Relaxed structures: Fd-3m Si(111) on P212121 BeO2H2(001)

5 cells of Si(111) on 3 of BeO2H2(001), with [1-21] along [110]; the film is strained by −0.1% and −4.9% in the plane and +1.4% along its normal. The learned potential PET-MAD placed the film on the substrate, for up to three pairs of terminations. DFT then relaxed up to 6 Å on each side of the interface, with the rest of the substrate held and the rest of the film rigid, and the same atoms of each slab alone.

The interface (Be30H65O60Si80), relaxed in r2SCAN+rVV10:
235
Lattice="4.4319 4.5644 0 -8.8638 4.5644 0 0 0 57.6" pbc="T T F"
H -0.778 2.675 7.158
H -5.21 7.24 7.158
H -0.778 7.24 7.158
O -0.562 1.785 7.445
O -4.994 6.35 7.445
O -0.562 6.35 7.445
Be -1.663 1.133 8.243
Be -6.095 5.698 8.243
Be -1.663 5.698 8.243
H -3.701 1.938 8.282
H 0.731 1.938 8.282
H -3.701 6.503 8.282
O -5.893 4.243 8.715
O -1.461 4.243 8.715
O 2.971 4.243 8.715
O -2.865 1.91 8.852
O 1.567 1.91 8.852
H -4.958 4.068 8.925
H -0.526 4.068 8.925
H 3.906 4.068 8.925
O -2.865 6.474 8.852
Be -2.363 3.239 9.629
Be 2.069 3.239 9.629
Be -2.363 7.803 9.629
H -7.879 5.046 10.02
H -3.447 5.046 10.02
H 0.985 5.046 10.02
O -3.608 4.101 10.184
O 0.824 4.101 10.184
O -3.608 8.665 10.184
O -1.399 2.744 10.855
O -5.831 7.308 10.855
O -1.399 7.308 10.855
H -1.199 1.801 11.003
H -5.631 6.365 11.003
H -1.199 6.365 11.003
Be -4.592 3.645 11.401
Be -0.16 3.645 11.401
Be -4.592 8.21 11.401
H -2.8 2.614 12.008
H 1.632 2.614 12.008
H -2.8 7.178 12.008
O -0.74 0.413 12.116
O -5.171 4.977 12.116
O -0.74 4.977 12.116
O -3.692 2.695 12.407
O 0.74 2.695 12.407
O -3.692 7.259 12.407
H -6.064 4.896 12.514
H -1.632 4.896 12.514
H 2.8 4.896 12.514
Be 0.158 1.366 13.119
Be -4.274 5.93 13.119
Be 0.158 5.93 13.119
H -7.672 4.073 13.512
H -3.24 4.073 13.512
H 1.192 4.073 13.512
O -7.468 5.019 13.663
O -3.037 5.019 13.663
O 1.395 5.019 13.663
O -0.821 1.827 14.338
O -5.253 6.392 14.338
O -0.821 6.392 14.338
H -1.024 2.773 14.49
H -5.456 7.338 14.49
H -1.024 7.338 14.49
Be -6.489 5.481 14.882
Be -2.058 5.481 14.882
Be 2.374 5.481 14.882
H 0.584 1.95 15.487
H -3.848 6.515 15.487
H 0.584 6.515 15.487
O -5.908 4.152 15.594
O -1.476 4.152 15.594
O 2.955 4.152 15.594
O -2.955 1.87 15.886
O 1.476 1.87 15.886
O -2.955 6.434 15.886
H -5.016 4.232 15.993
H -0.584 4.232 15.993
H 3.848 4.232 15.993
Be -2.374 3.199 16.598
Be 2.058 3.199 16.598
Be -2.374 7.763 16.598
H -7.84 5.056 16.99
H -3.408 5.056 16.99
H 1.024 5.056 16.99
O -3.611 4.11 17.142
O 0.821 4.11 17.142
O -3.611 8.674 17.142
O -1.395 2.737 17.817
O -5.827 7.301 17.817
O -1.395 7.301 17.817
H -1.192 1.791 17.968
H -5.624 6.355 17.968
H -1.192 6.355 17.968
Be -4.59 3.648 18.361
Be -0.158 3.648 18.361
Be -4.59 8.212 18.361
H -2.8 2.614 18.966
H 1.632 2.614 18.966
H -2.8 7.178 18.966
O -0.74 0.413 19.073
O -5.171 4.977 19.073
O -0.74 4.977 19.073
O -3.692 2.695 19.364
O 0.74 2.695 19.364
O -3.692 7.259 19.364
H -6.064 4.896 19.472
H -1.632 4.896 19.472
H 2.8 4.896 19.472
Be 0.141 1.382 20.107
Be -4.272 5.933 20.071
Be 0.14 5.942 20.061
H -7.672 4.09 20.512
H -3.247 4.077 20.515
H 1.164 4.124 20.601
O -3.054 5.023 20.649
O -7.475 5.034 20.656
O 1.364 5.071 20.689
O -0.886 6.454 21.194
O -0.861 1.858 21.324
H -5.495 2.836 21.325
O -5.263 6.451 21.259
H -5.489 7.389 21.293
H -0.97 2.807 21.508
Be -6.47 5.522 21.839
Be -2.081 5.559 21.83
Be 2.251 5.641 21.936
H -3.863 2.355 22.2
H -3.822 6.796 22.4
H 0.575 1.937 22.536
O -5.789 4.223 22.566
O -1.496 4.305 22.7
O -2.932 6.614 22.746
O 1.516 1.96 22.796
O -3.08 2.21 22.759
O 2.76 4.358 22.812
H -4.987 4.478 23.07
H -0.738 4.592 23.229
H 3.328 4.726 23.512
Be 2.026 3.204 23.628
Be -2.117 7.721 23.58
Be -2.448 3.388 23.715
H -3.349 5.443 23.838
H -0.098 6.725 23.923
H -7.521 5.026 24.026
O -3.632 4.604 24.287
O -7.591 4.119 24.387
O -0.957 6.774 24.389
Si -1.582 2.491 25.677
Si 1.993 3.343 25.803
Si -4.119 5.027 26.029
Si -0.701 6.214 26.103
Si -7.789 4.259 26.163
Si -0.099 3.996 26.621
Si 3.389 4.98 26.662
Si -6.22 5.838 26.713
Si -3.491 3.013 26.917
Si -2.796 6.701 26.885
Si -0.078 4.039 29.024
Si 3.468 4.963 29.038
Si -6.261 5.843 29.082
Si -3.606 3.086 29.221
Si -2.752 6.739 29.208
Si 0.519 1.94 29.891
Si -5.686 3.761 29.936
Si 1.415 5.537 29.942
Si -4.825 7.435 29.925
Si -2.103 4.646 29.957
Si 0.508 1.927 32.279
Si -5.697 3.752 32.279
Si -2.152 4.665 32.279
Si 1.394 5.578 32.279
Si -4.811 7.404 32.279
Si -1.555 2.565 33.109
Si 1.99 3.478 33.109
Si -7.76 4.391 33.109
Si -4.214 5.304 33.109
Si -0.669 6.217 33.109
Si -1.561 2.535 35.457
Si 1.985 3.448 35.457
Si -7.765 4.361 35.457
Si -4.22 5.274 35.457
Si -0.674 6.187 35.457
Si -3.623 3.174 36.287
Si -0.078 4.087 36.287
Si 3.468 5 36.287
Si -6.282 5.913 36.287
Si -2.737 6.825 36.287
Si -3.629 3.144 38.636
Si -0.083 4.057 38.636
Si 3.462 4.97 38.636
Si -6.288 5.883 38.636
Si -2.742 6.795 38.636
Si 0.513 1.957 39.465
Si -5.691 3.783 39.465
Si -2.146 4.695 39.465
Si 1.399 5.608 39.465
Si -4.805 7.434 39.465
Si 0.508 1.927 41.814
Si -5.697 3.752 41.814
Si -2.152 4.665 41.814
Si 1.394 5.578 41.814
Si -4.811 7.404 41.814
Si -1.555 2.565 42.643
Si 1.99 3.478 42.643
Si -7.76 4.391 42.643
Si -4.214 5.304 42.643
Si -0.669 6.217 42.643
Si -1.554 2.574 44.986
Si 1.992 3.487 44.986
Si -7.759 4.4 44.986
Si -4.213 5.313 44.986
Si -0.668 6.225 44.986
Si -3.617 3.219 45.81
Si -0.072 4.132 45.81
Si 3.474 5.045 45.81
Si -6.276 5.958 45.81
Si -2.731 6.87 45.81
Si -3.624 3.218 48.154
Si -0.078 4.131 48.154
Si 3.467 5.044 48.154
Si -6.283 5.957 48.154
Si -2.738 6.87 48.154
Si 0.518 2.037 48.953
Si -5.686 3.862 48.953
Si -2.141 4.775 48.953
Si 1.405 5.688 48.953
Si -4.8 7.514 48.953
H 0.522 2.047 50.446
H -5.683 3.873 50.446
H -2.137 4.786 50.446
H 1.408 5.699 50.446
H -4.796 7.524 50.446

The strained slab of Fd-3m Si(111) alone (H5Si80), relaxed in r2SCAN+rVV10:
85
Lattice="4.4319 4.5644 0 -8.8638 4.5644 0 0 0 38.4" pbc="T T F"
Si -1.608 2.494 6.641
Si -4.197 5.151 6.645
Si 1.999 3.369 7.715
Si -7.771 4.298 7.715
Si -0.624 6.162 7.704
Si -1.021 0.586 7.893
Si -3.483 3.243 7.857
Si -0.216 3.902 7.867
Si -6.055 5.787 7.921
Si -2.861 6.621 7.859
Si -3.582 3.135 10.225
Si -0.047 4.043 10.266
Si 3.499 4.961 10.276
Si -6.234 5.865 10.297
Si -2.704 6.778 10.26
Si 0.557 1.951 11.105
Si -5.639 3.756 11.095
Si -2.111 4.685 11.113
Si 1.425 5.612 11.092
Si -4.76 7.433 11.111
Si 0.54 1.941 13.453
Si -5.665 3.766 13.453
Si -2.12 4.679 13.453
Si 1.426 5.592 13.453
Si -4.779 7.418 13.453
Si -1.523 2.579 14.283
Si 2.022 3.492 14.283
Si -7.728 4.405 14.283
Si -4.182 5.318 14.283
Si -0.637 6.231 14.283
Si -1.529 2.549 16.631
Si 2.017 3.462 16.631
Si -7.733 4.375 16.631
Si -4.188 5.288 16.631
Si -0.642 6.201 16.631
Si -3.591 3.188 17.461
Si -0.046 4.101 17.461
Si 3.5 5.014 17.461
Si -6.25 5.926 17.461
Si -2.705 6.839 17.461
Si -3.597 3.158 19.81
Si -0.051 4.071 19.81
Si 3.494 4.984 19.81
Si -6.256 5.896 19.81
Si -2.711 6.809 19.81
Si 0.545 1.971 20.639
Si -5.66 3.796 20.639
Si -2.114 4.709 20.639
Si 1.431 5.622 20.639
Si -4.773 7.448 20.639
Si 0.54 1.941 22.988
Si -5.665 3.766 22.988
Si -2.12 4.679 22.988
Si 1.426 5.592 22.988
Si -4.779 7.418 22.988
Si -1.523 2.579 23.817
Si 2.022 3.492 23.817
Si -7.728 4.405 23.817
Si -4.182 5.318 23.817
Si -0.637 6.231 23.817
Si -1.522 2.588 26.16
Si 2.023 3.501 26.16
Si -7.727 4.414 26.16
Si -4.181 5.327 26.16
Si -0.636 6.239 26.16
Si -0.926 0.494 26.984
Si -3.585 3.233 26.984
Si -0.04 4.146 26.984
Si -6.244 5.971 26.984
Si -2.699 6.884 26.984
Si -0.933 0.493 29.328
Si -3.592 3.232 29.328
Si -0.047 4.145 29.328
Si -6.251 5.971 29.328
Si -2.706 6.883 29.328
Si 0.55 2.051 30.127
Si -5.655 3.876 30.127
Si -2.109 4.789 30.127
Si 1.437 5.702 30.127
Si -4.768 7.528 30.127
H 0.554 2.061 31.62
H -5.651 3.887 31.62
H -2.105 4.8 31.62
H 1.44 5.713 31.62
H -4.764 7.538 31.62

The interface (Be30H65O60Si80), relaxed in r2SCAN+rVV10:
235
Lattice="4.4319 4.5644 0 -8.8638 4.5644 0 0 0 57.6" pbc="T T F"
H -3.756 1.941 6.918
H 0.676 1.941 6.918
H -3.756 6.505 6.918
O -2.976 1.761 7.444
O 1.456 1.761 7.444
O -2.976 6.325 7.444
H -7.759 4.983 8.232
H -3.327 4.983 8.232
H 1.105 4.983 8.232
Be -2.541 2.905 8.321
Be 1.891 2.905 8.321
Be -2.541 7.47 8.321
O -7.876 4.099 8.681
O -3.444 4.099 8.681
O 0.988 4.099 8.681
O -1.291 2.715 9.23
O -5.723 7.279 9.23
O -1.291 7.279 9.23
H -1.019 1.787 9.355
H -5.451 6.351 9.355
H -1.019 6.351 9.355
Be -4.52 3.678 9.791
Be -0.088 3.678 9.791
Be -4.52 8.243 9.791
O -0.699 0.407 10.53
O -5.131 4.972 10.53
O -0.699 4.972 10.53
H -2.765 2.579 10.567
H 1.667 2.579 10.567
H -2.765 7.143 10.567
O -3.683 2.691 10.857
O 0.749 2.691 10.857
H -6.043 4.883 10.859
H -1.611 4.883 10.859
H 2.821 4.883 10.859
O -3.683 7.255 10.857
Be 0.156 1.354 11.561
Be -4.276 5.918 11.561
Be 0.156 5.918 11.561
H -7.672 4.073 11.952
H -3.24 4.073 11.952
H 1.192 4.073 11.952
O -7.468 5.019 12.104
O -3.037 5.019 12.104
O 1.395 5.019 12.104
O -0.821 1.827 12.779
O -5.253 6.392 12.779
O -0.821 6.392 12.779
H -1.024 2.773 12.93
H -5.456 7.338 12.93
H -1.024 7.338 12.93
Be -6.489 5.481 13.323
Be -2.058 5.481 13.323
Be 2.374 5.481 13.323
H 0.584 1.95 13.928
H -3.848 6.515 13.928
H 0.584 6.515 13.928
O -5.908 4.152 14.035
O -1.476 4.152 14.035
O 2.955 4.152 14.035
O -2.955 1.87 14.326
O 1.476 1.87 14.326
O -2.955 6.434 14.326
H -5.016 4.232 14.434
H -0.584 4.232 14.434
H 3.848 4.232 14.434
Be -2.374 3.199 15.039
Be 2.058 3.199 15.039
Be -2.374 7.763 15.039
H -7.84 5.056 15.431
H -3.408 5.056 15.431
H 1.024 5.056 15.431
O -3.611 4.11 15.582
O 0.821 4.11 15.582
O -3.611 8.674 15.582
O -1.395 2.737 16.258
O -5.827 7.301 16.258
O -1.395 7.301 16.258
H -1.192 1.791 16.409
H -5.624 6.355 16.409
H -1.192 6.355 16.409
Be -4.59 3.648 16.801
Be -0.158 3.648 16.801
Be -4.59 8.212 16.801
H -2.8 2.614 17.406
H 1.632 2.614 17.406
H -2.8 7.178 17.406
O -0.74 0.413 17.514
O -5.171 4.977 17.514
O -0.74 4.977 17.514
O -3.692 2.695 17.805
O 0.74 2.695 17.805
O -3.692 7.259 17.805
H -6.064 4.896 17.912
H -1.632 4.896 17.912
H 2.8 4.896 17.912
Be 0.158 1.366 18.517
Be -4.274 5.93 18.517
Be 0.158 5.93 18.517
H -7.672 4.073 18.91
H -3.24 4.073 18.91
H 1.192 4.073 18.91
O -7.468 5.019 19.061
O -3.037 5.019 19.061
O 1.395 5.019 19.061
O -0.821 1.827 19.736
O -5.253 6.392 19.736
O -0.821 6.392 19.736
H -0.985 2.775 19.896
H -5.439 7.336 19.893
H -1.02 7.335 19.859
Be -6.505 5.506 20.293
Be -2.044 5.467 20.282
Be 2.376 5.493 20.273
H -3.827 6.51 20.929
H 0.591 1.946 21.028
H -3.815 1.996 20.987
O -1.411 4.144 20.987
O -5.896 4.159 20.994
O 2.961 4.164 21.002
O -2.903 1.876 21.305
O 1.514 1.888 21.329
H -4.996 4.294 21.314
O -2.939 6.381 21.311
H -0.531 4.298 21.378
H 3.838 4.309 21.387
Be -2.176 3.13 22.022
Be 2.095 3.228 22.049
Be -2.232 7.661 22.003
H 1.068 5.076 22.45
H -3.371 4.941 22.521
H -7.694 4.95 22.602
O 0.856 4.147 22.665
O -3.437 8.56 22.697
O -3.297 4.016 22.818
O -1.054 7.058 22.936
O -1.059 2.548 23.06
O -5.719 7.354 23.203
H -1.291 6.247 23.422
H -1.486 1.948 23.686
Be -4.351 3.26 23.772
Be -4.461 8.052 23.787
Be -0.089 3.546 23.863
H -6.247 7.065 23.974
H -2.103 4.509 24.07
H -6.078 4.414 24.273
H 0.777 5.767 24.295
O -1.272 4.804 24.505
O -3.409 2.086 24.61
O -5.167 4.406 24.613
Si 0.882 2.76 25.874
Si -4.364 8.189 25.982
Si -1.621 5.325 26.248
Si -2.751 1.825 26.329
Si -5.288 4.566 26.385
Si -0.548 1.183 26.802
Si -5.937 6.728 26.876
Si -2.355 7.476 26.924
Si -3.212 3.933 27.119
Si 0.387 4.681 27.12
Si -0.604 1.141 29.211
Si -5.934 6.626 29.252
Si -2.362 7.512 29.289
Si -3.232 3.896 29.435
Si 0.315 4.776 29.427
Si 2.402 4.147 30.145
Si -7.405 5.065 30.098
Si -3.877 6.006 30.14
Si -0.312 6.886 30.147
Si -1.167 3.191 30.16
Si -1.183 3.244 32.487
Si 2.363 4.157 32.487
Si -7.387 5.07 32.487
Si -3.842 5.982 32.487
Si -0.296 6.895 32.487
Si -2.665 1.692 33.316
Si 0.88 2.605 33.316
Si -5.324 4.431 33.316
Si -1.779 5.344 33.316
Si -4.438 8.082 33.316
Si -2.66 1.722 35.665
Si 0.886 2.635 35.665
Si -5.319 4.461 35.665
Si -1.774 5.374 35.665
Si -4.433 8.113 35.665
Si -0.597 1.084 36.495
Si -3.256 3.822 36.495
Si 0.289 4.735 36.495
Si -5.915 6.561 36.495
Si -2.37 7.474 36.495
Si -0.592 1.114 38.843
Si -3.251 3.852 38.843
Si 0.295 4.765 38.843
Si -5.91 6.591 38.843
Si -2.364 7.504 38.843
Si -1.188 3.214 39.673
Si 2.357 4.127 39.673
Si -7.393 5.039 39.673
Si -3.847 5.952 39.673
Si -0.302 6.865 39.673
Si -1.183 3.244 42.022
Si 2.363 4.157 42.022
Si -7.387 5.07 42.022
Si -3.842 5.982 42.022
Si -0.296 6.895 42.022
Si -2.665 1.692 42.851
Si 0.88 2.605 42.851
Si -5.324 4.431 42.851
Si -1.779 5.344 42.851
Si -4.438 8.082 42.851
Si -2.667 1.684 45.194
Si 0.879 2.597 45.194
Si -5.326 4.422 45.194
Si -1.78 5.335 45.194
Si -4.439 8.074 45.194
Si -0.603 1.039 46.018
Si -3.262 3.777 46.018
Si 0.283 4.69 46.018
Si -5.922 6.516 46.018
Si -2.376 7.429 46.018
Si -0.597 1.04 48.361
Si -3.256 3.778 48.361
Si 0.29 4.691 48.361
Si -5.915 6.517 48.361
Si -2.369 7.43 48.361
Si -1.193 3.134 49.16
Si 2.352 4.047 49.16
Si -7.398 4.96 49.16
Si -3.852 5.872 49.16
Si -0.307 6.785 49.16
H -1.197 3.123 50.654
H 2.349 4.036 50.654
H -7.402 4.949 50.654
H -3.856 5.862 50.654
H -0.311 6.775 50.654
